Relaxed structures from a DFT study of W2B (I4/mcm)

They can include metastable forms and reference structures, such as a clean host or a free molecule. Learned potentials proposed many of the starting structures, and made any amorphous part.

A crystal (W2B), relaxed in rev-vdW-DF2:
{"group": "I4/mcm", "cell": {"a": 5.562, "c": 4.782}, "sites": [["B", "4a", 0, 0, 0.25], ["W", "8h", 0.17, 0.33, 0]]}
